Relaxed structures from a DFT study of these cases:
- bis(ethylcyclopentadienyl)ruthenium adsorbed on a full inhibitor layer of hexanethiol (bound by HexSH → C6H13S* + ½ H2; 6.1 per nm²) on bare Cu(111)
- the reaction Ru(EtCp)2 → C14H17Ru* + H* (by C-H scission; Ru(EtCp)2 = bis(ethylcyclopentadienyl)ruthenium) at a full inhibitor layer of hexanethiol (bound by HexSH → C6H13S* + ½ H2; 6.1 per nm²) on bare Cu(111)
- the reaction [C6H13S]* + Ru(EtCp)2 → EtCp* + [C6H13S]Ru(EtCp) (Ru(EtCp)2 = bis(ethylcyclopentadienyl)ruthenium) at a full inhibitor layer of hexanethiol (bound by HexSH → C6H13S* + ½ H2; 6.1 per nm²) on bare Cu(111)
- the reaction Ru(EtCp)2 → Ru(EtCp)* + EtCp* (Ru(EtCp)2 = bis(ethylcyclopentadienyl)ruthenium) at a full inhibitor layer of hexanethiol (bound by HexSH → C6H13S* + ½ H2; 6.1 per nm²) on bare Cu(111)
- bis(ethylcyclopentadienyl)ruthenium adsorbed on a full inhibitor layer of hexanethiol (bound by HexSH → C6H13S* + ½ H2; 6.1 per nm²), less one molecule per cell, on bare Cu(111)
- the reaction Ru(EtCp)2 → C14H17Ru* + H* (by C-H scission; Ru(EtCp)2 = bis(ethylcyclopentadienyl)ruthenium) at a full inhibitor layer of hexanethiol (bound by HexSH → C6H13S* + ½ H2; 6.1 per nm²), less one molecule per cell, on bare Cu(111)
- the reaction [C6H13S]* + Ru(EtCp)2 → EtCp* + [C6H13S]Ru(EtCp) (Ru(EtCp)2 = bis(ethylcyclopentadienyl)ruthenium) at a full inhibitor layer of hexanethiol (bound by HexSH → C6H13S* + ½ H2; 6.1 per nm²), less one molecule per cell, on bare Cu(111)
- the reaction Ru(EtCp)2 → Ru(EtCp)* + EtCp* (Ru(EtCp)2 = bis(ethylcyclopentadienyl)ruthenium) at a full inhibitor layer of hexanethiol (bound by HexSH → C6H13S* + ½ H2; 6.1 per nm²), less one molecule per cell, on bare Cu(111)

They can include metastable forms and reference structures, such as a clean host or a free molecule. Learned potentials proposed many of the starting structures, and made any amorphous part.

A slab (C62Cu108H122RuS8), relaxed in r2SCAN+rVV10 with the first 54 atoms held:
301
Lattice="13.0813 0 0 -6.5407 11.3288 0 0 0 35" pbc="T T F"
Cu 2.907 0 6
Cu 7.267 0 6
Cu 11.628 0 6
Cu 0.727 1.259 6
Cu 5.087 1.259 6
Cu 9.448 1.259 6
Cu -1.454 2.518 6
Cu 2.907 2.518 6
Cu 7.267 2.518 6
Cu 0.727 3.776 6
Cu 5.087 3.776 6
Cu 9.448 3.776 6
Cu -1.454 5.035 6
Cu 2.907 5.035 6
Cu 7.267 5.035 6
Cu -3.634 6.294 6
Cu 0.727 6.294 6
Cu 5.087 6.294 6
Cu -1.454 7.553 6
Cu 2.907 7.553 6
Cu 7.267 7.553 6
Cu -3.634 8.811 6
Cu 0.727 8.811 6
Cu 5.087 8.811 6
Cu -5.814 10.07 6
Cu -1.453 10.07 6
Cu 2.907 10.07 6
Cu 1.454 0 8.055
Cu 5.814 0 8.055
Cu 10.174 0 8.055
Cu -0.727 1.259 8.055
Cu 3.634 1.259 8.055
Cu 7.994 1.259 8.055
Cu 1.454 2.518 8.055
Cu 5.814 2.518 8.055
Cu 10.174 2.518 8.055
Cu -0.727 3.776 8.055
Cu 3.634 3.776 8.055
Cu 7.994 3.776 8.055
Cu -2.907 5.035 8.055
Cu 1.454 5.035 8.055
Cu 5.814 5.035 8.055
Cu -0.727 6.294 8.055
Cu 3.634 6.294 8.055
Cu 7.994 6.294 8.055
Cu -2.907 7.553 8.055
Cu 1.454 7.553 8.055
Cu 5.814 7.553 8.055
Cu -5.087 8.811 8.055
Cu -0.727 8.811 8.055
Cu 3.634 8.811 8.055
Cu -2.907 10.07 8.055
Cu 1.454 10.07 8.055
Cu 5.814 10.07 8.055
Cu 2.187 1.248 10.083
Cu 6.534 1.234 10.091
Cu 10.89 1.244 10.097
Cu 0.007 2.524 10.094
Cu 4.37 2.525 10.113
Cu 8.722 2.492 10.1
Cu 2.174 3.748 10.123
Cu 6.542 3.744 10.108
Cu 10.89 3.769 10.107
Cu -0.014 5.026 10.114
Cu 4.352 5.022 10.087
Cu 8.701 5.017 10.08
Cu -2.189 6.293 10.089
Cu 2.164 6.282 10.073
Cu 6.531 6.278 10.113
Cu -0.009 7.542 10.13
Cu 4.354 7.536 10.104
Cu 8.707 7.543 10.131
Cu -2.205 8.801 10.093
Cu 2.172 8.829 10.094
Cu 6.525 8.804 10.082
Cu -4.364 10.074 10.112
Cu -0.004 10.066 10.102
Cu 4.339 10.083 10.148
Cu -2.184 11.309 10.134
Cu 6.524 11.305 10.124
Cu 2.181 11.288 10.176
Cu 0.783 1.241 12.066
Cu 5.115 1.279 12.125
Cu 7.241 2.511 12.134
Cu 11.601 2.56 12.09
Cu 9.382 3.718 12.126
Cu 2.918 5.036 12.09
Cu 7.283 5 12.119
Cu -1.44 5.064 12.132
Cu 9.399 6.291 12.124
Cu -1.525 7.526 12.137
Cu 2.869 7.545 12.084
Cu 7.171 7.503 12.145
Cu 5.07 8.813 12.102
Cu -1.456 10.057 12.147
Cu 9.485 1.231 12.151
Cu 2.921 2.535 12.161
Cu 0.71 3.751 12.207
Cu 5.091 3.807 12.18
Cu 0.7 6.313 12.164
Cu 4.985 6.346 12.171
Cu -3.615 8.824 12.156
Cu 0.766 8.841 12.161
Cu 7.236 10.054 12.15
Cu -3.66 11.298 12.178
Cu 0.681 11.294 12.174
Cu 5.067 11.315 12.24
Cu 2.992 10.037 12.539
H 2.123 8.65 13.076
S 3.554 1.246 13.944
S 7.861 1.27 13.906
S -0.716 1.477 13.87
S 10.085 4.971 13.868
S 5.805 5.214 13.934
S -0.824 8.731 13.934
S 7.99 8.766 13.891
S 1.312 5.087 13.963
C 3.825 9.82 14.415
H 4.148 8.772 14.479
H 4.701 10.431 14.639
H 8.328 6.053 15.123
H 10.824 2.757 15.196
H -0.651 4.505 15.226
H -2.589 9.738 15.227
H 1.76 9.729 15.179
H 10.502 1.025 15.289
H 1.575 1.553 15.28
H 5.977 1.68 15.335
C 11.286 1.777 15.332
H 4.773 3.499 15.277
H 3.873 5.027 15.346
C 9.373 5.823 15.346
H -1.094 10.682 15.308
C 2.614 1.859 15.42
H 2.648 2.949 15.383
H 7.195 2.966 15.444
C 4.869 4.579 15.397
C 0.15 5.227 15.395
H -0.281 6.232 15.35
H -3.157 6.764 15.431
C -5.479 9.714 15.432
C -1.509 9.673 15.37
H 6.537 9.95 15.403
H -4.91 10.644 15.369
C 7.044 1.885 15.454
C 2.745 10.089 15.494
H 2.659 11.158 15.628
H 8.926 4.052 16.48
H 3.226 0.208 16.637
H -0.392 0.759 16.591
C 12.1 1.684 16.601
H -0.252 2.5 16.624
H 6.621 4.576 16.644
C 9.531 4.962 16.584
H -4.081 8.557 16.583
H 7.461 0.161 16.682
C 7.624 1.242 16.703
C 3.229 1.299 16.689
H 8.706 1.398 16.718
H 4.284 1.587 16.734
H 1.27 3.952 16.698
H -2.511 4.629 16.656
C 5.591 4.946 16.678
C 0.878 4.972 16.698
H 5.661 6.035 16.746
H 1.792 7.642 16.662
H -1.532 7.958 16.659
H 7.348 7.981 16.655
C -5.122 8.89 16.655
H -0.041 8.884 16.723
C -1.131 8.98 16.665
C 3.178 9.363 16.73
H 1.749 5.628 16.772
C 2.717 8.057 17.035
H 5.033 10.411 17.329
C 4.427 9.523 17.396
C 3.747 7.351 17.71
H 10.622 2.634 17.846
H 8.11 6.03 17.806
H -2.716 9.832 17.847
H 10.544 0.883 17.864
H 1.469 1.454 17.917
C 11.241 1.73 17.854
H 4.966 3.29 17.895
H -0.843 4.443 17.875
C 4.892 4.377 17.909
H 3.816 4.578 17.855
C -0.021 5.166 17.914
C 9.155 5.706 17.86
H -0.486 6.16 17.876
H -3.329 6.624 17.923
C 4.826 8.262 17.937
C -1.632 9.71 17.907
H -1.208 10.722 17.935
H 5.964 1.601 18.008
C 2.518 1.762 17.956
C 7.04 1.803 17.987
H 2.513 2.854 17.987
H 7.15 2.892 17.992
H 3.701 6.324 18.01
C -5.326 9.655 17.958
H 6.738 10.042 18.004
H -4.683 10.538 17.968
H 5.761 8.029 18.416
H -0.409 0.773 19.138
C 12.081 1.698 19.119
H -0.278 2.52 19.1
H 8.768 3.974 19.092
C 9.377 4.887 19.125
H 7.52 7.851 19.12
H -1.682 7.951 19.137
Ru 3.144 8.791 19.124
H 3.167 0.145 19.222
H 7.589 0.143 19.248
C 3.152 1.237 19.239
H 10.418 4.551 19.151
C 5.454 4.898 19.226
C 0.724 5.007 19.231
C -5.066 8.825 19.207
H -0.175 8.848 19.171
C -1.259 8.965 19.179
C 7.661 1.236 19.259
H 4.204 1.54 19.272
H 8.73 1.464 19.28
H 1.212 4.027 19.256
H 6.52 4.647 19.284
H 1.53 5.744 19.265
H 5.41 5.993 19.252
H -4 8.589 19.284
H 0.772 7.488 20.094
H 10.582 2.65 20.322
H 10.571 0.902 20.361
H 5.913 1.565 20.44
C 11.234 1.772 20.374
H 7.008 2.923 20.381
H 4.784 3.25 20.417
H -0.928 4.328 20.393
C 4.73 4.337 20.441
H 3.662 4.565 20.36
C -0.189 5.133 20.446
C 9.071 5.667 20.395
H 8.027 5.995 20.372
H -0.77 6.061 20.377
H -3.413 6.586 20.392
C 1.664 7.974 20.442
H 6.461 9.711 20.383
H -2.773 9.881 20.391
H 1.395 1.383 20.452
C 2.436 1.712 20.496
C 6.972 1.834 20.48
H 2.401 2.804 20.493
H 3.162 6.313 20.468
C 7.537 9.513 20.479
C -1.709 9.64 20.47
H -5.065 10.495 20.557
H -1.202 10.608 20.571
C 2.924 7.344 20.659
C 1.791 9.34 20.834
H 0.991 10.06 20.859
C 3.815 8.325 21.173
C 3.1 9.541 21.367
H 4.842 8.156 21.457
H -2.007 7.839 21.644
C -1.033 1.816 21.657
H -0.34 2.656 21.65
H 8.743 3.976 21.715
C 9.33 4.898 21.682
H 7.252 7.767 21.742
C 7.816 8.704 21.739
C -1.499 8.804 21.728
H -0.44 0.907 21.779
C 3.064 1.238 21.8
C 7.517 1.461 21.847
H 10.382 4.62 21.777
C 5.279 4.845 21.765
C 0.525 5.074 21.792
H 5.207 5.933 21.833
H -4.207 8.444 21.81
H 3.06 0.148 21.876
H 4.104 1.565 21.886
H 8.579 1.7 21.931
H 1.186 4.205 21.851
H 6.333 4.579 21.878
H -0.445 8.598 21.916
H 10.082 0.25 21.96
H 1.134 5.961 21.963
H 7.4 0.398 22.062
H 5.622 10.2 22.445
C 3.489 10.581 22.379
H 11.415 1.92 22.54
H 6.992 2.012 22.631
H 4.735 4.424 22.613
H -0.191 4.998 22.614
H 9.063 5.493 22.559
H -1.902 9.312 22.607
H 7.553 9.254 22.645
H 2.521 1.632 22.662
C 4.774 10.255 23.125
H 2.667 10.619 23.104
H 4.697 9.294 23.639
H 4.993 11.022 23.869

A slab (C62Cu108H122RuS8), relaxed in r2SCAN+rVV10 with the first 54 atoms held:
301
Lattice="13.0813 0 0 -6.5407 11.3288 0 0 0 35" pbc="T T F"
Cu 2.907 0 6
Cu 7.267 0 6
Cu 11.628 0 6
Cu 0.727 1.259 6
Cu 5.087 1.259 6
Cu 9.448 1.259 6
Cu -1.454 2.518 6
Cu 2.907 2.518 6
Cu 7.267 2.518 6
Cu 0.727 3.776 6
Cu 5.087 3.776 6
Cu 9.448 3.776 6
Cu -1.454 5.035 6
Cu 2.907 5.035 6
Cu 7.267 5.035 6
Cu -3.634 6.294 6
Cu 0.727 6.294 6
Cu 5.087 6.294 6
Cu -1.454 7.553 6
Cu 2.907 7.553 6
Cu 7.267 7.553 6
Cu -3.634 8.811 6
Cu 0.727 8.811 6
Cu 5.087 8.811 6
Cu -5.814 10.07 6
Cu -1.453 10.07 6
Cu 2.907 10.07 6
Cu 1.454 0 8.055
Cu 5.814 0 8.055
Cu 10.174 0 8.055
Cu -0.727 1.259 8.055
Cu 3.634 1.259 8.055
Cu 7.994 1.259 8.055
Cu 1.454 2.518 8.055
Cu 5.814 2.518 8.055
Cu 10.174 2.518 8.055
Cu -0.727 3.776 8.055
Cu 3.634 3.776 8.055
Cu 7.994 3.776 8.055
Cu -2.907 5.035 8.055
Cu 1.454 5.035 8.055
Cu 5.814 5.035 8.055
Cu -0.727 6.294 8.055
Cu 3.634 6.294 8.055
Cu 7.994 6.294 8.055
Cu -2.907 7.553 8.055
Cu 1.454 7.553 8.055
Cu 5.814 7.553 8.055
Cu -5.087 8.811 8.055
Cu -0.727 8.811 8.055
Cu 3.634 8.811 8.055
Cu -2.907 10.07 8.055
Cu 1.454 10.07 8.055
Cu 5.814 10.07 8.055
Cu 2.162 1.241 10.098
Cu 6.551 1.245 10.104
Cu 10.888 1.27 10.121
Cu 0.005 2.514 10.076
Cu 4.363 2.511 10.071
Cu 8.727 2.513 10.114
Cu 2.178 3.753 10.121
Cu 6.555 3.759 10.123
Cu 10.895 3.774 10.131
Cu -0.006 5.041 10.114
Cu 4.339 5.032 10.106
Cu 8.692 5.019 10.113
Cu -2.19 6.279 10.071
Cu 2.186 6.29 10.079
Cu 6.533 6.28 10.099
Cu 4.347 7.533 10.136
Cu 8.717 7.546 10.125
Cu 0.017 7.56 10.123
Cu -2.204 8.804 10.096
Cu 2.163 8.817 10.145
Cu 6.513 8.8 10.089
Cu -4.361 10.063 10.109
Cu -0.01 10.056 10.083
Cu 4.339 10.058 10.089
Cu -2.185 11.321 10.132
Cu 2.207 11.323 10.117
Cu 6.538 11.304 10.094
Cu 0.685 1.185 12.116
Cu 5.183 1.294 12.122
Cu 2.914 2.483 12.128
Cu 0.732 3.81 12.136
Cu 5.082 3.773 12.089
Cu 9.428 6.309 12.119
Cu -1.46 7.518 12.067
Cu 2.887 7.561 12.149
Cu 7.228 7.554 12.096
Cu 5.039 8.814 12.14
Cu -1.471 10.095 12.139
Cu 7.21 10.068 12.133
Cu 0.754 11.308 12.098
Cu 5.059 11.32 12.083
Cu 9.515 1.308 12.199
Cu -1.427 2.53 12.158
Cu 7.274 2.548 12.175
Cu 9.432 3.78 12.171
Cu 2.908 4.954 12.156
Cu 7.246 5.017 12.21
Cu -1.381 5.085 12.16
Cu 0.771 6.315 12.151
Cu 5.046 6.281 12.184
Cu -3.595 8.818 12.189
Cu -3.688 11.305 12.162
Cu 0.724 8.827 12.289
Cu 2.987 10.061 12.327
H 1.496 10.097 13.03
S 3.802 1.263 13.882
S 0.144 2.476 13.89
S -2.833 5.151 13.901
S -5.002 9.102 13.936
S 8.117 1.515 13.983
S 6.323 6.021 14.023
S 2.337 6.2 13.95
S -0.897 8.826 13.952
C 4.069 9.832 14.1
H 4.859 9.066 14.216
H 4.588 10.779 14.32
H 3.46 3.369 15.038
H 0.487 5.098 15.042
H -2.712 7.202 15.139
H 2.565 8.611 15.109
H 0.027 10.75 15.089
H -4.347 11.122 15.095
H 0.406 6.862 15.234
C 3.044 9.582 15.248
H 2.273 10.356 15.235
H 11.46 1.594 15.275
C 3.318 2.324 15.319
H -1.55 3.372 15.318
H 7.961 3.514 15.337
H 5.731 4.015 15.261
C 1.067 5.992 15.285
C -3.233 6.26 15.328
H 8.771 6.44 15.28
H 2.247 2.152 15.43
C -0.956 2.456 15.369
C -0.73 10.011 15.361
C -4.907 10.233 15.389
H -1.692 10.525 15.407
C 8.443 2.545 15.479
H 9.518 2.712 15.517
C 5.65 5.086 15.463
H 4.59 5.349 15.533
H -5.94 10.514 15.609
H -3.243 9.245 16.329
H 5.102 2.315 16.512
H 4.8 7.636 16.512
C 3.861 9.644 16.502
H 4.179 0.837 16.596
H 0.427 1.436 16.646
C 4.082 1.926 16.568
C -0.109 2.392 16.624
H 0.657 3.174 16.58
H 2.416 4.985 16.601
H -1.716 5.45 16.595
C -2.799 5.607 16.625
C 1.776 5.874 16.621
C -4.278 9.508 16.565
H 8.317 0.781 16.7
H 6.862 1.732 16.689
C 7.951 1.813 16.717
H 9.828 4.614 16.703
H 7.428 5.09 16.675
C 6.413 5.498 16.717
H 6.535 6.586 16.722
H -1.011 8.359 16.699
H -4.802 8.559 16.706
H 0.632 8.984 16.687
C -0.423 9.284 16.658
H 2.443 6.734 16.766
C 4.809 8.65 16.881
H 10.246 0.451 17.076
C 4.226 10.843 17.178
H 0.059 5.03 17.626
C 5.817 9.255 17.687
H 2.365 2.065 17.841
C 3.403 2.409 17.844
H 3.361 3.501 17.837
C 0.825 5.788 17.811
H -2.672 7.391 17.835
C -4.361 10.342 17.843
H -1.806 10.444 17.81
H -5.315 10.866 17.843
H -3.61 11.131 17.821
H 11.362 1.816 17.929
C -0.917 2.553 17.901
H -1.409 3.529 17.91
C -3.162 6.412 17.87
H 8.842 6.615 17.87
H 0.291 6.74 17.92
C -0.763 10.133 17.881
C 5.45 10.628 17.876
H -0.163 11.049 17.879
C 8.395 2.492 18.008
H 9.479 2.638 17.985
H 5.673 3.954 18.012
C 5.731 5.048 18.003
H 4.693 5.409 18.008
H 7.962 3.496 18.06
H 6.679 8.76 18.096
H 12.522 0.028 18.46
Ru 4.039 9.347 18.824
H 1.947 4.438 19.039
H 4.129 0.848 19.143
H 0.514 1.476 19.102
C 4.07 1.94 19.133
C 1.571 5.459 19.098
H 2.465 6.075 19.138
H -4.758 8.593 19.056
C -4.232 9.55 19.141
H 8.476 0.718 19.213
H 5.106 2.291 19.165
C -0.072 2.402 19.154
H 0.663 3.203 19.197
H 9.829 4.701 19.174
H 7.505 5.295 19.201
H -1.699 5.505 19.152
C -2.778 5.69 19.157
H -1.107 8.439 19.16
H 0.51 9.096 19.208
C -0.538 9.378 19.181
H 6.942 1.566 19.294
C 8.026 1.718 19.266
C 6.434 5.519 19.272
H 6.36 6.612 19.347
H -3.187 9.28 19.311
H 1.685 7.809 19.588
H 4.119 6.685 19.873
C 2.552 8.285 19.995
C 3.837 7.683 20.154
H -5.845 10.506 20.174
H 11.46 1.56 20.317
H 2.282 2.104 20.294
H 0.201 6.582 20.329
C -4.78 10.306 20.346
C -0.918 2.389 20.411
C 3.323 2.424 20.369
H -1.526 3.3 20.442
H 3.298 3.515 20.354
H -0.042 4.862 20.373
C 0.738 5.626 20.366
C -3.151 6.448 20.424
H 8.852 6.639 20.423
H -2.68 7.434 20.404
H -1.923 10.479 20.406
H -4.295 11.285 20.41
C 8.474 2.426 20.54
H 8.168 3.475 20.489
H 6.041 3.784 20.458
C 5.876 4.863 20.53
C 2.623 9.613 20.504
C -0.882 10.149 20.45
H -0.288 11.069 20.489
H 9.565 2.442 20.571
H 4.788 4.986 20.56
H 1.813 10.322 20.553
C 4.691 8.646 20.763
H 5.734 8.512 21.015
C 3.939 9.834 21.004
H 10.406 0.544 21.613
H 7.995 8.581 21.63
H 3.975 0.871 21.749
H 0.499 1.366 21.703
C 3.891 1.959 21.701
C -0.128 2.263 21.705
H 2.11 4.628 21.731
C 1.53 5.551 21.667
C -2.761 5.728 21.708
H -1.295 8.444 21.732
C -0.668 9.34 21.725
C -4.611 9.565 21.665
H 5.456 11.134 21.717
H 6.837 1.85 21.839
C 7.928 1.811 21.82
H 9.879 4.728 21.753
C 6.475 5.385 21.827
H -1.677 5.609 21.781
H 2.227 6.384 21.755
H 0.369 9.008 21.821
H 8.212 0.761 21.92
H 4.885 2.375 21.876
H 0.531 3.119 21.85
H 7.556 5.237 21.855
H 6.283 6.454 21.946
H -3.556 9.404 21.899
C 4.391 10.954 21.872
H 3.253 2.278 22.53
H 0.864 5.581 22.533
H -5.055 10.12 22.496
H -0.791 2.203 22.572
H -3.095 6.279 22.59
H -0.916 9.924 22.614
H 8.295 2.336 22.705
H 6.047 4.875 22.693
C 4.138 10.627 23.347
H 3.073 10.467 23.53
H 4.667 9.719 23.641
H 11.016 0.114 23.989

A slab (C48Cu108H104S8), relaxed in r2SCAN+rVV10 with the first 54 atoms held:
268
Lattice="13.0813 0 0 -6.5407 11.3288 0 0 0 30" pbc="T T F"
Cu 2.907 0 6
Cu 7.267 0 6
Cu 11.628 0 6
Cu 0.727 1.259 6
Cu 5.087 1.259 6
Cu 9.448 1.259 6
Cu -1.454 2.518 6
Cu 2.907 2.518 6
Cu 7.267 2.518 6
Cu 0.727 3.776 6
Cu 5.087 3.776 6
Cu 9.448 3.776 6
Cu -1.454 5.035 6
Cu 2.907 5.035 6
Cu 7.267 5.035 6
Cu -3.634 6.294 6
Cu 0.727 6.294 6
Cu 5.087 6.294 6
Cu -1.454 7.553 6
Cu 2.907 7.553 6
Cu 7.267 7.553 6
Cu -3.634 8.811 6
Cu 0.727 8.811 6
Cu 5.087 8.811 6
Cu -5.814 10.07 6
Cu -1.453 10.07 6
Cu 2.907 10.07 6
Cu 1.454 0 8.056
Cu 5.814 0 8.056
Cu 10.174 0 8.056
Cu -0.727 1.259 8.056
Cu 3.634 1.259 8.056
Cu 7.994 1.259 8.056
Cu 1.454 2.518 8.056
Cu 5.814 2.518 8.056
Cu 10.174 2.518 8.056
Cu -0.727 3.776 8.056
Cu 3.634 3.776 8.056
Cu 7.994 3.776 8.056
Cu -2.907 5.035 8.056
Cu 1.454 5.035 8.056
Cu 5.814 5.035 8.056
Cu -0.727 6.294 8.056
Cu 3.634 6.294 8.056
Cu 7.994 6.294 8.056
Cu -2.907 7.553 8.056
Cu 1.454 7.553 8.056
Cu 5.814 7.553 8.056
Cu -5.087 8.811 8.056
Cu -0.727 8.811 8.056
Cu 3.634 8.811 8.056
Cu -2.907 10.07 8.056
Cu 1.454 10.07 8.056
Cu 5.814 10.07 8.056
Cu 2.156 1.243 10.113
Cu 6.52 1.235 10.107
Cu 10.876 1.264 10.106
Cu 0 2.509 10.08
Cu 4.356 2.508 10.086
Cu 8.732 2.512 10.104
Cu 2.178 3.746 10.129
Cu 6.543 3.766 10.091
Cu 10.895 3.78 10.114
Cu -0.006 5.038 10.121
Cu 4.335 5.024 10.115
Cu 8.693 5.025 10.104
Cu -2.186 6.292 10.095
Cu 2.188 6.285 10.09
Cu 6.537 6.283 10.122
Cu 0 7.545 10.129
Cu 4.353 7.518 10.128
Cu 8.717 7.539 10.135
Cu -2.19 8.805 10.091
Cu 2.166 8.799 10.112
Cu 6.535 8.79 10.07
Cu -4.36 10.069 10.101
Cu 0.009 10.073 10.105
Cu 4.36 10.069 10.071
Cu -2.191 11.315 10.144
Cu 2.172 11.325 10.092
Cu 6.55 11.308 10.105
Cu 7.263 2.515 12.092
Cu 11.603 2.53 12.115
Cu 9.388 3.738 12.15
Cu 0.715 3.765 12.136
Cu 5.091 3.772 12.106
Cu 9.419 6.284 12.136
Cu -1.494 7.531 12.133
Cu 7.209 7.545 12.142
Cu -3.581 8.838 12.138
Cu 5.058 8.823 12.093
Cu 7.221 10.044 12.143
Cu -1.432 10.09 12.144
Cu 2.956 10.074 12.102
Cu 5.074 11.302 12.09
Cu 7.266 0.027 12.18
Cu 0.687 1.193 12.168
Cu 5.143 1.305 12.17
Cu 9.47 1.272 12.193
Cu 2.907 2.485 12.157
Cu 2.892 4.945 12.176
Cu 7.25 4.977 12.198
Cu -1.382 5.086 12.155
Cu 0.767 6.307 12.158
Cu 5.022 6.292 12.191
Cu 2.909 7.608 12.179
Cu 0.801 8.871 12.167
Cu -3.692 11.299 12.171
S 3.697 1.187 13.937
S -0.162 2.324 13.942
S -2.853 5.001 13.878
S 2.261 6.188 13.947
S -0.699 8.738 13.888
S -4.99 8.87 13.904
S 8.516 0.377 14.028
S 6.241 5.813 14.021
H 11.388 0.812 15.065
H 6.81 1.74 15.079
H 5.583 3.749 15.148
H 8.413 2.498 15.2
H 10.876 2.507 15.191
H 3.284 3.235 15.172
H 0.779 4.77 15.21
H 0.184 6.446 15.158
H -2.692 6.968 15.235
H 6.555 10.229 15.18
H -0.877 10.73 15.221
H -4.872 10.876 15.236
C 7.866 1.555 15.3
C 11.729 1.829 15.278
H 1.949 2.087 15.297
C 3.035 2.187 15.349
C 1.066 5.82 15.319
C -3.264 6.042 15.346
H 8.752 6.28 15.279
C -1.262 9.715 15.35
H -2.354 9.755 15.296
C -5.474 9.967 15.318
C 5.52 4.813 15.389
H 4.468 5.105 15.443
C -0.663 1.954 16.621
H 9.613 4.343 16.635
H -1.852 5.027 16.612
C -2.917 5.292 16.618
C 1.738 6.108 16.648
H 7.235 8.312 16.623
C -0.771 9.073 16.633
H 0.326 9.072 16.642
C -5.235 9.221 16.619
H 3.452 0.575 16.696
C 8.064 0.915 16.663
H 0.188 1.265 16.651
C 3.591 1.662 16.657
H 4.676 1.826 16.691
H -0.244 2.964 16.707
H 7.239 4.661 16.675
C 6.268 5.17 16.667
H 2.67 5.533 16.707
H 6.487 6.243 16.651
H 2.027 7.164 16.687
H -1.077 8.021 16.651
H -4.192 8.885 16.654
H 0.94 11.318 16.709
H 9.111 0.612 16.759
H 6.649 2.134 17.749
H 11.136 0.66 17.779
C 11.514 1.689 17.819
C 7.693 1.808 17.839
H 1.851 2.102 17.844
H 10.636 2.344 17.771
H 8.298 2.724 17.812
H 3.038 3.385 17.841
H 0.608 4.7 17.825
H -0.073 6.318 17.808
H 6.495 10.393 17.824
H -1.049 10.844 17.839
C 2.928 2.295 17.877
C 5.499 4.857 17.943
H 4.55 5.407 17.928
C 0.873 5.764 17.856
C -3.247 6.089 17.875
H 8.774 6.368 17.865
H -2.687 7.033 17.873
H -2.404 9.736 17.872
C -1.306 9.778 17.875
C -5.544 10.054 17.858
H -4.926 10.962 17.853
H 5.236 3.795 17.977
C -0.833 1.913 19.135
H 6.593 6.272 19.138
H 7.254 0.215 19.214
H 3.394 0.668 19.203
H 8.926 0.732 19.23
C 7.896 1.102 19.174
H 0.042 1.253 19.172
C 3.493 1.761 19.186
H 4.574 1.957 19.227
H -0.439 2.937 19.154
H 9.574 4.38 19.152
H 7.192 4.63 19.247
H -1.879 5.024 19.154
C 6.272 5.224 19.201
C -2.937 5.318 19.151
H 2.524 5.514 19.208
C 1.577 6.068 19.173
H 1.846 7.131 19.205
H -1.009 8.096 19.183
H 7.14 8.395 19.169
H -4.269 8.908 19.16
C -0.784 9.17 19.17
H 0.312 9.244 19.192
C -5.3 9.285 19.15
H 10.522 2.344 20.334
H 6.585 2.36 20.32
H 8.256 2.872 20.333
H 11.003 0.66 20.359
C 11.396 1.684 20.375
C 7.613 1.985 20.381
H 1.751 2.129 20.385
C 2.823 2.349 20.42
H 2.902 3.442 20.387
H 0.471 4.658 20.354
C 0.748 5.718 20.401
C -3.255 6.101 20.418
H -0.192 6.28 20.37
H 8.765 6.372 20.414
H -2.705 7.05 20.4
H -2.458 9.743 20.386
C -1.364 9.821 20.418
C -5.549 10.112 20.404
H 6.495 10.465 20.4
H -1.145 10.895 20.4
H -4.924 11.012 20.369
H 5.058 4.004 20.48
C 5.466 5.02 20.477
H 4.599 5.691 20.463
C 7.822 1.276 21.711
C 3.412 1.826 21.723
C -0.925 1.921 21.673
H -0.526 2.938 21.712
H 9.619 4.388 21.734
H -1.853 5.105 21.74
C 6.273 5.245 21.747
C -2.92 5.337 21.691
C 1.471 6 21.71
H -4.241 8.987 21.723
C -0.84 9.208 21.708
C -5.273 9.346 21.691
H 7.154 0.417 21.806
H 3.31 0.738 21.79
H 8.847 0.908 21.8
H -0.081 1.233 21.766
H 4.479 2.056 21.795
H 7.117 4.553 21.8
H 2.384 5.404 21.79
H 6.68 6.258 21.783
H 1.756 7.053 21.78
H -1.093 8.146 21.774
H 7.155 8.474 21.771
H 0.249 9.287 21.764
H 11.515 1.784 22.546
H 7.631 1.94 22.556
H 2.917 2.261 22.593
H 5.664 5.098 22.641
H 0.845 5.767 22.575
H -3.182 5.908 22.585
H -1.255 9.704 22.588
H -5.439 9.968 22.573
